Relaxed surfaces of CsAsBr4 (P-1)

Miller indices refer to the conventional cell with roughly a = 7.7 Å, b = 10.2 Å, c = 7.2 Å, alpha = 69.2°, beta = 108.2°, gamma = 69.4°. A slab's termination, or an adsorbate's site, needn't be the most stable one. Unless it was free, the lattice is the bulk crystal's, which may come from another functional.

A (012) slab (8 As, 32 Br and 8 Cs atoms), relaxed in r2SCAN+rVV10:
48
Lattice="7.7328 0 0 1.7368 16.272 0 0 0 28.9277" pbc="T T F"
Br 7.876 3.169 8.143
Br 2.074 0.076 8.239
Cs 4.005 3.227 8.279
Br 5.73 6.447 8.255
Br 2.078 6.457 8.258
As 0.402 1.184 9.654
As 3.843 7.367 9.688
Br 1.948 2.199 11.164
Br 5.904 2.224 11.211
Br 3.893 5.509 11.234
Cs 7.665 5.554 11.224
Br 1.973 8.662 11.233
Br 5.88 8.731 11.343
Br 3.935 11.883 11.315
Br 1.899 15.121 11.293
Cs 7.817 11.854 11.409
Br 5.915 15.197 11.352
As 7.564 16.197 12.804
As 4.029 9.952 12.861
Cs 3.789 14.213 14.22
Br 4.083 1.025 14.338
Br 2.086 10.934 14.344
Br 5.774 10.958 14.301
Br 7.719 14.155 14.343
Br 0.296 1.191 14.59
Br 6.13 4.333 14.585
Br 8.074 7.53 14.626
Br 4.03 7.555 14.584
Cs 2.327 4.275 14.708
As 6.284 2.291 16.123
As 2.087 8.536 16.067
Cs 6.032 6.634 17.519
Br 7.934 3.292 17.575
Br 4.217 3.367 17.635
Br 2.18 6.605 17.612
Br 7.969 9.757 17.585
Br 4.143 9.826 17.695
Cs 6.183 12.935 17.704
Br 2.223 12.979 17.693
Br 7.945 16.264 17.717
Br 2.431 0.017 17.763
As 2.272 11.122 19.239
As 3.977 1.032 19.273
Cs 2.11 15.261 20.649
Br 2.305 2.14 20.689
Br 4.038 12.031 20.67
Br 8.119 12.042 20.672
Br 5.973 15.319 20.784

A (20-1) slab (8 As, 32 Br and 8 Cs atoms), relaxed in r2SCAN+rVV10:
48
Lattice="10.0364 0 0 2.4193 11.2508 0 0 0 31.0225" pbc="T T F"
Br 6.536 9.289 8.401
Br 2.453 7.765 8.751
As 4.269 10.465 9.273
Cs 8.908 6.704 9.419
Br 2.979 1.312 9.514
Br 9.618 0.307 9.939
Br 5.488 5.741 10.2
Br 1.794 4.904 10.898
As 2.938 7.028 11.108
Cs 8.408 10.854 11.052
Br 4.68 9.631 11.489
Br 8.31 3.967 11.703
Br 11.09 8.232 12.119
Br 4.776 2.78 12.377
As 6.267 5.175 12.575
Cs 1.267 1.644 12.908
Br 7.527 7.347 12.912
Br 3.933 6.405 13.653
Br 7.897 0.751 13.793
Br 6.596 11.072 14.459
Cs 10.444 5.535 14.625
As 5.374 2.028 14.899
Br 6.896 4.385 15.161
Br 3.05 10.073 15.205
Br 3.402 3.133 15.817
Br 9.592 8.82 15.861
As 11.114 11.177 16.124
Cs 6.044 7.67 16.398
Br 9.892 2.133 16.564
Br 6.172 1.203 17.23
Br 2.518 6.801 17.369
Cs 2.766 0.31 18.114
Br 8.961 5.859 18.111
As 10.221 8.031 18.448
Br 11.712 10.425 18.645
Br 5.399 4.973 18.904
Br 8.178 9.238 19.32
Br 1.772 3.574 19.534
As 3.514 6.177 19.915
Cs 8.08 2.351 19.97
Br 4.658 8.302 20.124
Br 11 7.464 20.823
Br 4.451 1.647 21.084
Br 1.053 0.643 21.509
Cs 7.58 6.502 21.603
As 2.183 2.741 21.749
Br 3.999 5.44 22.271
Br 9.952 3.917 22.621
